Relaxed point defects in SnGe2Si2 (I-4)

Each is one defect in a periodic cell, named by the atoms that it adds and removes. Nearby atoms may have rearranged, and its site needn't be the most stable one. Unless it was free, the lattice is the bulk crystal's, which may come from another functional.

One Sn vacancy (Ge20Si20Sn9, charge +2), loosely relaxed in r2SCAN+rVV10:
49
Lattice="0 9.0502 -5.7416 9.0502 0 -5.7416 -4.5251 -4.5251 -8.6124" pbc="T T T"
Si 3.605 1.803 -17.128
Ge 5.485 2.64 -15.904
Sn 0.059 4.437 -15.846
Ge 1.913 0.86 -15.689
Si 2.78 -1.125 -14.505
Si 1.018 2.616 -14.258
Sn 4.532 4.531 -14.348
Ge 0.954 -1.854 -13.123
Ge -0.932 1.868 -13.078
Sn 4.515 0.01 -12.97
Ge 2.671 3.556 -12.792
Ge 6.389 5.507 -12.786
Ge -2.427 5.54 -12.72
Si 1.884 -3.499 -11.631
Si -1.866 3.528 -11.596
Si 7.188 3.58 -11.58
Si 1.83 5.479 -11.604
Sn 0.018 -0.005 -11.511
Si 5.458 -1.833 -11.434
Si 3.603 1.84 -11.375
Si 5.375 7.213 -11.396
Ge 3.591 -2.645 -10.185
Ge 5.511 2.646 -10.147
Ge 3.495 6.39 -10.134
Ge -1.867 -0.975 -9.985
Ge 1.878 0.981 -9.951
Sn -0.016 4.615 -10.031
Ge 6.921 7.995 -9.753
Si 2.693 -0.929 -8.747
Si -2.658 0.928 -8.727
Si 6.442 0.937 -8.685
Si 2.609 8.117 -8.669
Si -0.869 -2.677 -8.6
Sn 4.51 4.519 -8.608
Si 0.917 2.688 -8.531
Si -0.956 6.468 -8.438
Ge 0.992 -1.849 -7.32
Ge -0.974 1.888 -7.316
Sn 4.517 0.048 -7.222
Ge 8.262 1.543 -7.199
Ge 2.575 3.665 -7.087
Ge 0.81 7.517 -7.143
Sn 0.013 0.017 -5.751
Si 1.77 5.617 -5.828
Si 3.546 1.907 -5.702
Sn 0.005 4.48 -4.315
Ge -1.873 -0.973 -4.229
Ge 1.922 0.972 -4.222
Si 0.945 2.597 -2.753

One Sn vacancy (Ge20Si20Sn9, charge -2), loosely relaxed in r2SCAN+rVV10:
49
Lattice="0 9.0502 -5.7416 9.0502 0 -5.7416 -4.5251 -4.5251 -8.6124" pbc="T T T"
Si 3.554 1.878 -17.075
Ge 5.464 2.677 -15.837
Sn 0 4.557 -15.742
Ge 1.839 0.952 -15.641
Sn 4.5 -4.468 -14.325
Si 2.821 -0.799 -14.274
Sn 4.43 4.568 -14.302
Si 0.977 2.712 -14.184
Ge 0.966 -1.752 -12.989
Ge -0.972 1.921 -13.014
Si 4.472 0.24 -12.849
Ge 6.397 5.469 -12.769
Ge -2.711 5.597 -12.73
Ge 2.802 3.254 -12.643
Si 1.915 5.349 -11.566
Si 1.828 -3.499 -11.545
Si 5.345 -1.565 -11.461
Si 7.093 3.531 -11.471
Si -1.88 3.631 -11.528
Si 5.456 7.218 -11.37
Sn 0.057 0.124 -11.323
Ge 5.084 2.412 -10.512
Ge 3.55 -2.527 -10.158
Ge 2.195 1.194 -10.144
Ge 3.579 6.362 -10.13
Sn 0.016 4.53 -10.008
Ge -1.894 -0.913 -9.87
Ge 7.096 -0.854 -9.907
Ge 7.144 8.127 -9.894
Si 2.589 -0.826 -8.731
Si 6.296 1.144 -8.728
Sn 4.572 4.368 -8.665
Si 2.684 8.111 -8.686
Si -2.815 0.925 -8.566
Si 0.931 2.589 -8.534
Si -1.009 6.417 -8.521
Si -0.961 -2.637 -8.443
Ge -1.002 1.91 -7.265
Ge 0.923 7.2 -7.296
Ge 1.009 -1.911 -7.247
Sn 4.513 0.035 -7.196
Ge 8.057 1.966 -7.246
Ge 2.604 3.585 -7.081
Si 1.828 5.505 -5.817
Sn -0.009 0.017 -5.707
Si 3.596 1.913 -5.627
Sn -0.041 4.548 -4.301
Ge 1.895 1.001 -4.161
Si 0.939 2.716 -2.717

One Sn vacancy (Ge20Si20Sn9, charge -4), loosely relaxed in r2SCAN+rVV10:
49
Lattice="0 9.0502 -5.7416 9.0502 0 -5.7416 -4.5251 -4.5251 -8.6124" pbc="T T T"
Si 3.536 1.938 -17.214
Ge 5.492 2.62 -15.953
Sn 0.025 4.542 -15.846
Ge 1.934 0.947 -15.671
Si 2.733 -1.045 -14.539
Sn 4.538 4.531 -14.383
Si 0.944 2.67 -14.276
Ge 0.998 -1.883 -13.057
Ge -3.041 5.317 -13.103
Ge -0.988 1.893 -13.04
Sn 4.517 -0.043 -12.923
Ge 2.647 3.574 -12.807
Ge 6.408 5.524 -12.799
Si 1.921 -3.661 -11.692
Si -1.914 3.668 -11.667
Si 7.206 3.598 -11.585
Si 1.867 5.497 -11.575
Si 5.53 -1.937 -11.451
Sn -0.013 -0.009 -11.499
Si 3.591 1.847 -11.399
Si 5.593 7.266 -11.318
Ge 7.602 8.263 -10.251
Ge 3.561 -2.633 -10.225
Ge 3.596 6.468 -10.164
Ge 5.509 2.629 -10.15
Sn -0.046 4.588 -10.06
Ge -1.877 -1.008 -9.924
Ge 7.139 -0.968 -9.902
Ge 1.876 0.964 -9.927
Si 2.671 -0.96 -8.715
Si -2.681 0.93 -8.725
Si 6.458 0.983 -8.642
Sn 4.524 4.541 -8.611
Si 2.593 8.056 -8.625
Si -1.046 -2.758 -8.471
Si 0.942 2.708 -8.533
Si -0.869 6.459 -8.434
Ge 0.921 -1.899 -7.318
Ge -0.964 1.877 -7.301
Sn 4.556 -0.017 -7.181
Ge 8.253 1.483 -6.993
Ge 2.626 3.599 -7.031
Ge 0.808 7.549 -6.98
Si 1.784 5.564 -5.881
Sn 0.001 -0.006 -5.713
Si 3.572 1.845 -5.646
Sn 0.02 4.515 -4.264
Ge 1.898 0.954 -4.134
Si 0.865 2.606 -2.695

One Sn vacancy (Ge20Si20Sn9, charge -1, atomic moments summing to 0.5 μB), loosely relaxed in r2SCAN+rVV10:
49
Lattice="0 9.0502 -5.7416 9.0502 0 -5.7416 -4.5251 -4.5251 -8.6124" pbc="T T T"
Si 3.546 1.873 -17.086
Ge 5.452 2.667 -15.844
Ge 1.84 0.94 -15.654
Sn 0.009 4.565 -15.726
Sn 4.488 -4.475 -14.335
Si 2.812 -0.792 -14.254
Sn 4.45 4.58 -14.316
Si 0.976 2.692 -14.175
Ge 0.966 -1.753 -12.976
Ge -0.979 1.908 -13.009
Si 4.557 0.177 -12.835
Ge 6.396 5.486 -12.78
Ge -2.71 5.566 -12.743
Ge 2.764 3.404 -12.648
Si 1.832 -3.505 -11.541
Si 7.107 3.536 -11.515
Si -1.883 3.614 -11.526
Si 1.871 5.421 -11.542
Si 5.384 -1.622 -11.443
Si 5.451 7.215 -11.367
Sn 0.057 0.118 -11.32
Ge 5.124 2.408 -10.55
Ge 3.545 -2.519 -10.162
Ge 2.191 1.196 -10.145
Ge 3.57 6.383 -10.126
Sn -0.001 4.528 -10.001
Ge -1.901 -0.916 -9.869
Ge 7.121 -0.873 -9.907
Ge 7.139 8.128 -9.899
Si 2.588 -0.825 -8.728
Si 6.278 1.09 -8.731
Sn 4.532 4.362 -8.685
Si 2.691 8.114 -8.665
Si -2.789 0.93 -8.574
Si 0.94 2.585 -8.538
Si -0.996 6.415 -8.512
Si -0.97 -2.638 -8.44
Ge 0.984 -1.875 -7.261
Ge -0.983 1.909 -7.28
Ge 8.037 1.977 -7.251
Ge 0.929 7.199 -7.291
Sn 4.493 0.032 -7.184
Ge 2.597 3.574 -7.072
Si 1.827 5.497 -5.819
Sn 0.001 0.032 -5.696
Si 3.602 1.915 -5.615
Sn -0.048 4.54 -4.298
Ge 1.904 1.005 -4.147
Si 0.934 2.713 -2.714

One Sn vacancy (Ge20Si20Sn9, charge -3, atomic moments summing to 0.6 μB), loosely relaxed in r2SCAN+rVV10:
49
Lattice="0 9.0502 -5.7416 9.0502 0 -5.7416 -4.5251 -4.5251 -8.6124" pbc="T T T"
Si 3.537 1.938 -17.203
Ge 5.495 2.623 -15.955
Sn 0.037 4.53 -15.838
Ge 1.945 0.918 -15.676
Si 2.753 -1.073 -14.51
Sn 4.532 4.528 -14.383
Si 0.959 2.65 -14.268
Ge 0.995 -1.891 -13.058
Ge -3.045 5.304 -13.129
Ge -0.974 1.905 -13.031
Sn 4.532 -0.041 -12.921
Ge 2.655 3.568 -12.803
Ge 6.381 5.528 -12.795
Si 1.919 -3.67 -11.687
Si -1.91 3.679 -11.651
Si 7.2 3.601 -11.58
Si 1.867 5.497 -11.568
Si 5.52 -1.954 -11.463
Sn -0.007 -0.01 -11.495
Si 3.599 1.842 -11.384
Si 5.574 7.278 -11.304
Ge 7.604 8.257 -10.265
Ge 3.559 -2.639 -10.232
Ge 3.592 6.46 -10.155
Ge 5.511 2.635 -10.142
Sn -0.037 4.588 -10.056
Ge -1.862 -1.01 -9.925
Ge 7.128 -0.983 -9.929
Ge 1.876 0.965 -9.924
Si 2.669 -0.967 -8.713
Si -2.673 0.932 -8.723
Si 6.452 0.962 -8.642
Sn 4.524 4.543 -8.601
Si 2.6 8.077 -8.623
Si -1.036 -2.764 -8.465
Si 0.936 2.712 -8.525
Si -0.902 6.455 -8.436
Ge 0.922 -1.9 -7.317
Ge -0.963 1.878 -7.298
Sn 4.541 -0.007 -7.182
Ge 8.277 1.478 -7.043
Ge 2.608 3.641 -7.036
Ge 0.781 7.552 -7.031
Si 1.769 5.603 -5.841
Sn 0.001 -0.007 -5.712
Si 3.568 1.877 -5.654
Sn 0.004 4.52 -4.262
Ge 1.906 0.965 -4.155
Si 0.889 2.612 -2.703

One Ge vacancy (Ge19Si20Sn10, charge +2), relaxed in r2SCAN+rVV10:
49
Lattice="0 9.0502 -5.7416 9.0502 0 -5.7416 -4.5251 -4.5251 -8.6124" pbc="T T T"
Si 3.586 1.806 -17.119
Ge 5.482 2.62 -15.918
Sn 0.062 4.453 -15.898
Ge 1.85 0.921 -15.703
Si 2.696 -1.009 -14.473
Sn 4.509 4.519 -14.371
Si 0.969 2.656 -14.261
Sn -3.185 5.168 -13.443
Ge 0.906 -1.868 -13.126
Ge -0.952 1.89 -13.06
Sn 4.495 0.021 -12.938
Ge 2.649 3.559 -12.797
Ge 6.381 5.484 -12.801
Si -1.971 3.574 -11.667
Si 1.884 -3.49 -11.645
Si 7.173 3.554 -11.596
Si 1.776 5.469 -11.615
Si 5.387 -1.925 -11.516
Sn 0.013 0.016 -11.526
Si 3.576 1.855 -11.358
Si 5.396 7.182 -11.398
Ge 3.557 -2.628 -10.18
Ge 3.479 6.362 -10.179
Ge 5.505 2.628 -10.141
Sn -0.104 4.589 -10.088
Ge -1.866 -0.953 -10.018
Ge 1.86 0.965 -9.942
Ge 6.955 8.021 -9.772
Si -0.988 -2.731 -8.676
Si 2.619 -0.956 -8.718
Si -2.691 0.911 -8.729
Si 6.414 0.884 -8.694
Si 2.641 8.093 -8.71
Si 0.869 2.693 -8.569
Sn 4.482 4.506 -8.625
Si -0.963 6.472 -8.428
Ge 0.871 -1.916 -7.355
Ge 8.172 1.804 -7.256
Ge -0.992 1.864 -7.328
Sn 4.493 -0.008 -7.216
Ge 0.95 7.32 -7.168
Ge 2.568 3.582 -7.113
Sn -0.048 -0.029 -5.772
Si 1.829 5.509 -5.823
Si 3.513 1.852 -5.703
Ge -1.933 -1.046 -4.28
Sn -0.028 4.493 -4.335
Ge 1.855 0.929 -4.234
Si 0.953 2.627 -2.79

One Ge vacancy (Ge19Si20Sn10, charge -2), loosely relaxed in r2SCAN+rVV10:
49
Lattice="0 9.0502 -5.7416 9.0502 0 -5.7416 -4.5251 -4.5251 -8.6124" pbc="T T T"
Si 3.544 1.922 -17.107
Ge 5.516 2.728 -15.969
Sn -0.048 4.654 -15.676
Ge 1.871 0.979 -15.637
Si 2.693 -0.986 -14.462
Sn 4.478 4.54 -14.368
Si 0.897 2.707 -14.208
Sn -4.172 4.719 -14.032
Ge 0.933 -1.833 -13.046
Ge -1.087 2.113 -12.966
Sn 4.638 -0.225 -12.911
Ge 2.67 3.512 -12.775
Ge 6.396 5.489 -12.82
Si -2.161 4.125 -11.755
Si 5.822 -2.439 -11.749
Si 7.215 3.569 -11.591
Si 1.843 5.468 -11.566
Si 1.826 -3.536 -11.536
Sn -0.08 0.087 -11.483
Si 3.643 1.732 -11.404
Si 5.496 7.22 -11.374
Ge 3.723 -2.615 -10.337
Ge 5.511 2.613 -10.167
Ge 3.576 6.427 -10.166
Sn -0.095 4.544 -10.123
Ge 7.217 8.176 -9.977
Ge -1.849 -1.028 -9.872
Ge 1.887 0.938 -9.949
Si 2.689 -1.023 -8.774
Si 6.406 0.858 -8.754
Si -2.69 0.951 -8.742
Si 2.697 8.124 -8.651
Si 0.925 2.691 -8.556
Sn 4.533 4.522 -8.61
Si -0.92 6.415 -8.495
Si -1.308 -2.802 -8.179
Ge 0.902 -1.984 -7.403
Ge -0.95 1.842 -7.313
Ge 8.124 1.764 -7.268
Sn 4.51 -0.019 -7.219
Ge 0.922 7.285 -7.233
Ge 2.616 3.602 -7.063
Sn 0.043 -0.07 -5.755
Si 1.828 5.55 -5.817
Si 3.561 1.855 -5.663
Ge -1.928 -1.094 -4.33
Sn -0.019 4.565 -4.288
Ge 1.876 0.969 -4.18
Si 0.935 2.692 -2.744

One Ge vacancy (Ge19Si20Sn10, charge -1, atomic moments summing to 0.5 μB), loosely relaxed in r2SCAN+rVV10:
49
Lattice="0 9.0502 -5.7416 9.0502 0 -5.7416 -4.5251 -4.5251 -8.6124" pbc="T T T"
Si 3.532 1.9 -17.091
Ge 5.49 2.719 -15.953
Sn -0.066 4.653 -15.656
Ge 1.86 0.971 -15.627
Si 2.681 -0.987 -14.456
Sn 4.475 4.556 -14.375
Si 0.906 2.71 -14.208
Sn -4.278 4.662 -14.004
Ge 0.93 -1.851 -13.047
Ge -1.063 2.057 -12.986
Sn 4.617 -0.182 -12.922
Ge 2.668 3.531 -12.775
Ge 6.391 5.491 -12.816
Si 5.816 -2.415 -11.844
Si -2.141 4.015 -11.761
Si 7.215 3.573 -11.59
Si 1.851 5.489 -11.566
Si 1.807 -3.532 -11.513
Sn -0.067 0.063 -11.483
Si 3.634 1.755 -11.398
Si 5.483 7.216 -11.374
Ge 3.732 -2.62 -10.361
Ge 5.517 2.612 -10.167
Sn -0.094 4.563 -10.133
Ge 3.571 6.425 -10.146
Ge 1.886 0.942 -9.956
Ge -1.842 -1.011 -9.87
Ge 7.154 8.149 -9.919
Si 2.732 -1.002 -8.797
Si 6.417 0.854 -8.762
Si -2.686 0.956 -8.743
Si 0.911 2.687 -8.571
Sn 4.529 4.515 -8.604
Si 2.687 8.129 -8.642
Si -0.94 6.424 -8.499
Si -1.218 -2.717 -8.161
Ge 0.971 -1.928 -7.397
Ge 8.133 1.777 -7.268
Ge -0.955 1.852 -7.316
Sn 4.527 -0.011 -7.219
Ge 0.928 7.262 -7.228
Ge 2.604 3.585 -7.075
Sn 0.058 -0.046 -5.76
Si 1.83 5.524 -5.818
Si 3.558 1.853 -5.664
Ge -1.907 -1.095 -4.365
Sn -0.02 4.556 -4.279
Ge 1.88 0.973 -4.171
Si 0.95 2.692 -2.732

One Si vacancy (Ge20Si19Sn10, charge +2), loosely relaxed in r2SCAN+rVV10:
49
Lattice="0 9.0502 -5.7416 9.0502 0 -5.7416 -4.5251 -4.5251 -8.6124" pbc="T T T"
Si 3.578 1.859 -17.109
Ge 5.53 2.7 -16.01
Ge 1.856 1.015 -15.67
Sn 0.033 4.908 -15.446
Si 2.636 -0.934 -14.444
Sn 4.562 4.519 -14.349
Si 0.937 2.719 -14.188
Ge 0.934 -1.893 -13.047
Sn 4.517 0.05 -12.983
Ge -0.958 1.858 -12.995
Ge 2.692 3.559 -12.776
Ge 6.429 5.475 -12.78
Si -1.825 3.721 -11.714
Si 7.213 3.521 -11.576
Si 1.824 -3.534 -11.518
Si 5.532 -1.782 -11.455
Si 1.901 5.47 -11.514
Sn -0.079 -0.104 -11.357
Si 3.573 1.831 -11.373
Si 5.476 7.192 -11.345
Ge 3.665 -2.661 -10.26
Ge 5.47 2.64 -10.182
Sn 0.005 4.532 -10.071
Ge 3.577 6.504 -10.067
Ge 1.879 0.918 -9.941
Ge 7.119 8.1 -9.871
Ge -1.964 -1.288 -9.75
Si 2.724 -1.008 -8.752
Si -2.647 0.92 -8.79
Si 6.336 0.922 -8.74
Sn 4.527 4.525 -8.598
Si 0.948 2.659 -8.524
Si -0.931 6.377 -8.495
Si 2.702 8.242 -8.531
Ge 0.983 -2.187 -7.551
Ge -2.61 -3.341 -7.348
Ge -0.949 1.833 -7.342
Ge 7.998 1.871 -7.335
Ge 0.951 7.199 -7.251
Sn 4.518 -0.034 -7.179
Ge 2.639 3.564 -7.076
Sn 0.007 -0.194 -5.911
Si 1.843 5.475 -5.802
Sn 8.963 0.034 -5.723
Si 3.555 1.832 -5.649
Ge 1.83 0.904 -4.258
Sn -0.006 4.524 -4.295
Ge -1.841 -0.974 -4.223
Si 0.88 2.603 -2.78

One Si vacancy (Ge20Si19Sn10, charge -2), loosely relaxed in r2SCAN+rVV10:
49
Lattice="0 9.0502 -5.7416 9.0502 0 -5.7416 -4.5251 -4.5251 -8.6124" pbc="T T T"
Si 3.569 1.87 -17.106
Ge 5.544 2.546 -15.889
Ge 1.83 1.067 -15.64
Sn -0.123 5.037 -15.533
Si 2.668 -0.9 -14.477
Sn 4.509 4.466 -14.353
Si 0.866 2.867 -14.25
Sn 4.575 -4.441 -14.234
Ge 0.979 -1.843 -13.044
Ge -0.975 1.93 -13.029
Sn 4.564 -0.057 -12.922
Ge 6.386 5.48 -12.801
Ge 2.627 3.576 -12.742
Si 7.202 3.543 -11.619
Si -1.928 3.637 -11.619
Si 1.858 5.565 -11.559
Si 1.794 -3.53 -11.524
Sn -0.07 -0.006 -11.474
Si 5.504 -1.965 -11.442
Si 3.569 1.806 -11.394
Si 5.475 7.214 -11.346
Ge 3.598 -2.656 -10.178
Ge 5.483 2.627 -10.179
Sn -0.003 4.502 -10.083
Ge 3.566 6.475 -10.081
Ge -1.747 -1.348 -9.91
Ge 1.89 0.882 -9.919
Ge 7.155 8.128 -9.883
Si -2.599 0.739 -8.762
Si 6.394 0.937 -8.723
Si 2.672 -1.023 -8.648
Sn 4.522 4.534 -8.598
Si 2.705 8.229 -8.579
Si 0.954 2.641 -8.537
Si -0.951 6.366 -8.525
Ge 0.796 -2.152 -7.552
Ge -2.342 -3.432 -7.261
Ge -0.955 1.796 -7.332
Ge 8.102 1.886 -7.314
Ge 0.919 7.239 -7.275
Sn 4.534 0.005 -7.185
Ge 2.625 3.564 -7.048
Sn 0.004 -0.179 -5.87
Si 1.839 5.515 -5.848
Si 3.574 1.85 -5.63
Ge 1.818 0.905 -4.254
Sn -0.018 4.542 -4.328
Ge -1.893 -0.993 -4.232
Si 0.947 2.676 -2.822

One Si vacancy (Ge20Si19Sn10, charge -4), loosely relaxed in r2SCAN+rVV10:
49
Lattice="0 9.0502 -5.7416 9.0502 0 -5.7416 -4.5251 -4.5251 -8.6124" pbc="T T T"
Si 3.572 1.853 -17.124
Ge 5.522 2.637 -15.911
Ge 1.865 0.975 -15.64
Sn -0.179 4.867 -15.516
Si 2.682 -0.96 -14.452
Sn 4.493 4.522 -14.369
Si 0.899 2.753 -14.312
Sn -4.42 4.579 -14.265
Ge 0.969 -1.873 -12.999
Ge -0.953 1.89 -13.023
Sn 4.574 -0.023 -12.927
Ge 2.607 3.558 -12.787
Ge 6.4 5.488 -12.807
Si -1.908 3.66 -11.662
Si 1.801 5.546 -11.67
Si 7.212 3.568 -11.596
Si 1.759 -3.606 -11.499
Si 5.517 -1.954 -11.459
Sn -0.122 -0.044 -11.415
Si 3.559 1.821 -11.398
Si 5.483 7.212 -11.376
Ge 3.554 -2.615 -10.194
Ge 5.48 2.637 -10.173
Ge 3.523 6.43 -10.2
Sn -0.002 4.517 -10.092
Ge 1.861 0.917 -9.921
Ge 7.178 8.126 -9.905
Ge -1.73 -1.278 -9.646
Si -2.625 0.861 -8.789
Si 2.589 -1.007 -8.657
Si 6.382 0.94 -8.712
Si 2.771 8.141 -8.658
Sn 4.516 4.55 -8.629
Si 0.941 2.669 -8.521
Si -0.945 6.383 -8.537
Ge 0.627 -2.092 -7.58
Ge -2.272 -3.388 -7.31
Ge -0.969 1.832 -7.294
Ge 8.126 1.865 -7.302
Ge 0.97 7.215 -7.314
Sn 4.499 -0.006 -7.197
Ge 2.643 3.568 -7.05
Sn 0.069 -0.118 -5.813
Si 1.843 5.5 -5.847
Si 3.575 1.847 -5.624
Sn 0.017 4.504 -4.291
Ge -1.888 -0.961 -4.231
Ge 1.858 0.951 -4.16
Si 1.037 2.713 -2.702

One Si vacancy (Ge20Si19Sn10, charge +1, atomic moments summing to 0.5 μB), loosely relaxed in r2SCAN+rVV10:
49
Lattice="0 9.0502 -5.7416 9.0502 0 -5.7416 -4.5251 -4.5251 -8.6124" pbc="T T T"
Si 3.57 1.864 -17.103
Ge 5.514 2.67 -15.963
Ge 1.85 1.017 -15.66
Sn -0.003 4.922 -15.439
Si 2.65 -0.935 -14.457
Sn 4.467 -4.494 -14.31
Sn 4.546 4.518 -14.343
Si 0.936 2.741 -14.202
Ge 0.945 -1.874 -13.047
Ge -0.963 1.881 -13.023
Sn 4.521 0.009 -12.948
Ge 2.679 3.563 -12.76
Ge 6.422 5.483 -12.78
Si -1.847 3.652 -11.664
Si 7.211 3.529 -11.582
Si 1.807 -3.531 -11.511
Si 5.541 -1.863 -11.467
Si 1.876 5.495 -11.543
Sn -0.068 -0.066 -11.414
Si 3.573 1.82 -11.376
Si 5.471 7.197 -11.342
Ge 3.648 -2.659 -10.248
Ge 5.477 2.631 -10.179
Sn -0.001 4.52 -10.076
Ge 3.565 6.49 -10.072
Ge 1.875 0.917 -9.942
Ge 7.116 8.113 -9.864
Ge -1.909 -1.176 -9.828
Si 2.726 -1.005 -8.749
Si -2.661 0.906 -8.75
Si 6.365 0.922 -8.739
Sn 4.523 4.522 -8.599
Si 0.948 2.649 -8.527
Si -0.933 6.368 -8.51
Si 2.697 8.238 -8.544
Ge 0.955 -2.145 -7.569
Ge -2.533 -3.427 -7.332
Ge -0.952 1.829 -7.33
Ge 8.039 1.874 -7.331
Ge 0.938 7.207 -7.26
Sn 4.525 -0.02 -7.181
Ge 2.63 3.558 -7.064
Sn 0.002 -0.193 -5.904
Si 1.842 5.479 -5.818
Si 3.56 1.833 -5.642
Ge 1.826 0.907 -4.252
Sn -0.013 4.536 -4.298
Ge -1.856 -0.986 -4.23
Si 0.914 2.63 -2.783

One Si vacancy (Ge20Si19Sn10, charge -1, atomic moments summing to 0.5 μB), relaxed in r2SCAN+rVV10:
49
Lattice="0 9.0502 -5.7416 9.0502 0 -5.7416 -4.5251 -4.5251 -8.6124" pbc="T T T"
Si 3.562 1.868 -17.102
Ge 5.522 2.576 -15.897
Ge 1.83 1.049 -15.648
Sn -0.093 5.03 -15.471
Si 2.665 -0.914 -14.476
Sn 4.52 4.484 -14.344
Sn 4.545 -4.454 -14.228
Si 0.886 2.827 -14.237
Ge 0.976 -1.858 -13.049
Ge -0.983 1.93 -13.035
Sn 4.552 -0.06 -12.922
Ge 6.397 5.482 -12.788
Ge 2.642 3.566 -12.748
Si 7.207 3.537 -11.602
Si -1.93 3.631 -11.621
Si 1.85 5.53 -11.554
Si 1.791 -3.534 -11.509
Si 5.522 -1.977 -11.465
Sn -0.047 -0.006 -11.486
Si 3.579 1.803 -11.394
Si 5.468 7.207 -11.34
Ge 3.615 -2.66 -10.205
Ge 5.483 2.626 -10.177
Sn -0.022 4.501 -10.083
Ge 3.553 6.486 -10.077
Ge -1.776 -1.241 -9.916
Ge 1.889 0.901 -9.934
Ge 7.134 8.125 -9.872
Si 2.713 -1.007 -8.697
Si -2.625 0.79 -8.746
Si 6.396 0.928 -8.73
Sn 4.516 4.53 -8.604
Si 2.693 8.237 -8.555
Si 0.951 2.644 -8.535
Si -0.949 6.366 -8.519
Ge 0.879 -2.125 -7.571
Ge -2.364 -3.451 -7.304
Ge -0.956 1.811 -7.332
Ge 8.092 1.875 -7.313
Ge 0.91 7.238 -7.261
Sn 4.542 0 -7.181
Ge 2.625 3.562 -7.054
Sn -0.013 -0.188 -5.882
Si 1.834 5.505 -5.842
Si 3.573 1.846 -5.636
Ge 1.824 0.903 -4.258
Sn -0.016 4.544 -4.314
Ge -1.896 -1.003 -4.236
Si 0.945 2.657 -2.808

One Si vacancy (Ge20Si19Sn10, charge -3, atomic moments summing to 0.6 μB), loosely relaxed in r2SCAN+rVV10:
49
Lattice="0 9.0502 -5.7416 9.0502 0 -5.7416 -4.5251 -4.5251 -8.6124" pbc="T T T"
Si 3.57 1.861 -17.114
Ge 5.533 2.592 -15.901
Ge 1.84 1.025 -15.643
Sn -0.155 4.931 -15.532
Si 2.668 -0.927 -14.466
Sn 4.505 4.49 -14.358
Si 0.88 2.805 -14.269
Ge 0.968 -1.855 -13.021
Ge -0.969 1.904 -13.018
Sn 4.564 -0.031 -12.934
Ge 2.619 3.571 -12.763
Ge 6.396 5.481 -12.802
Si 7.211 3.554 -11.603
Si -1.918 3.656 -11.642
Si 1.822 5.562 -11.618
Si 1.776 -3.565 -11.51
Si 5.512 -1.952 -11.459
Sn -0.099 -0.029 -11.435
Si 3.566 1.816 -11.392
Si 5.484 7.213 -11.361
Ge 3.581 -2.637 -10.186
Ge 5.483 2.635 -10.175
Ge 3.544 6.451 -10.15
Sn -0.002 4.51 -10.085
Ge 1.878 0.896 -9.921
Ge 7.17 8.13 -9.894
Ge -1.725 -1.335 -9.752
Si -2.606 0.799 -8.779
Si 6.385 0.935 -8.719
Si 2.626 -1.019 -8.649
Sn 4.515 4.543 -8.618
Si 2.737 8.179 -8.625
Sn -4.45 -4.452 -8.515
Si 0.95 2.654 -8.532
Si -0.948 6.372 -8.528
Ge 0.692 -2.118 -7.575
Ge -2.3 -3.401 -7.3
Ge -0.959 1.816 -7.316
Ge 8.109 1.879 -7.312
Ge 0.945 7.225 -7.295
Sn 4.518 -0.004 -7.192
Ge 2.634 3.569 -7.054
Sn 0.04 -0.14 -5.836
Si 1.837 5.506 -5.844
Si 3.576 1.85 -5.634
Sn 0.001 4.52 -4.303
Ge -1.888 -0.981 -4.232
Ge 1.842 0.936 -4.206
Si 0.999 2.697 -2.747

One interstitial Sn atom (Ge20Si20Sn11, charge +2), relaxed in r2SCAN+rVV10:
51
Lattice="0 9.0502 -5.7416 9.0502 0 -5.7416 -4.5251 -4.5251 -8.6124" pbc="T T T"
Si 3.566 1.836 -17.025
Ge 5.48 2.625 -15.819
Sn 0.139 4.467 -15.759
Ge 1.878 0.928 -15.597
Si 2.702 -0.948 -14.379
Sn 4.531 4.53 -14.291
Si 0.984 2.634 -14.17
Ge 0.975 -1.876 -13.005
Ge -0.943 1.848 -13.001
Sn 4.506 0.052 -12.844
Ge 2.656 3.576 -12.737
Sn -2.678 5.48 -12.661
Ge 6.407 5.491 -12.736
Si 1.891 -3.518 -11.553
Sn 0.071 0.017 -11.462
Si -1.804 3.436 -11.456
Si 7.19 3.58 -11.542
Si 1.816 5.454 -11.537
Sn 8.786 8.902 -11.403
Si 3.568 1.887 -11.321
Si 5.432 7.18 -11.34
Si 5.418 -1.704 -11.232
Ge 3.563 -2.631 -10.074
Ge 5.489 2.659 -10.125
Ge 3.55 6.325 -10.145
Sn 0.006 4.503 -9.982
Ge -2.672 -3.667 -9.898
Ge -1.822 -0.869 -9.908
Ge 1.897 0.984 -9.859
Ge 7.182 -0.923 -9.831
Ge 7.008 8.02 -9.748
Si 2.708 -0.909 -8.657
Si 6.366 0.984 -8.662
Si 2.717 8.074 -8.72
Si -2.682 0.954 -8.612
Si -0.806 -2.6 -8.497
Si 0.962 2.679 -8.45
Sn 4.532 4.512 -8.548
Si -0.98 6.36 -8.491
Ge 8.075 1.903 -7.262
Ge 0.963 7.106 -7.289
Ge 1.06 -1.819 -7.205
Ge -0.95 1.902 -7.246
Sn 4.554 0.013 -7.123
Ge 2.65 3.561 -7.006
Si 1.872 5.464 -5.795
Sn -0.033 0.012 -5.694
Si 3.606 1.863 -5.62
Sn -0.04 4.601 -4.3
Ge 1.893 0.982 -4.209
Si 0.954 2.758 -2.79
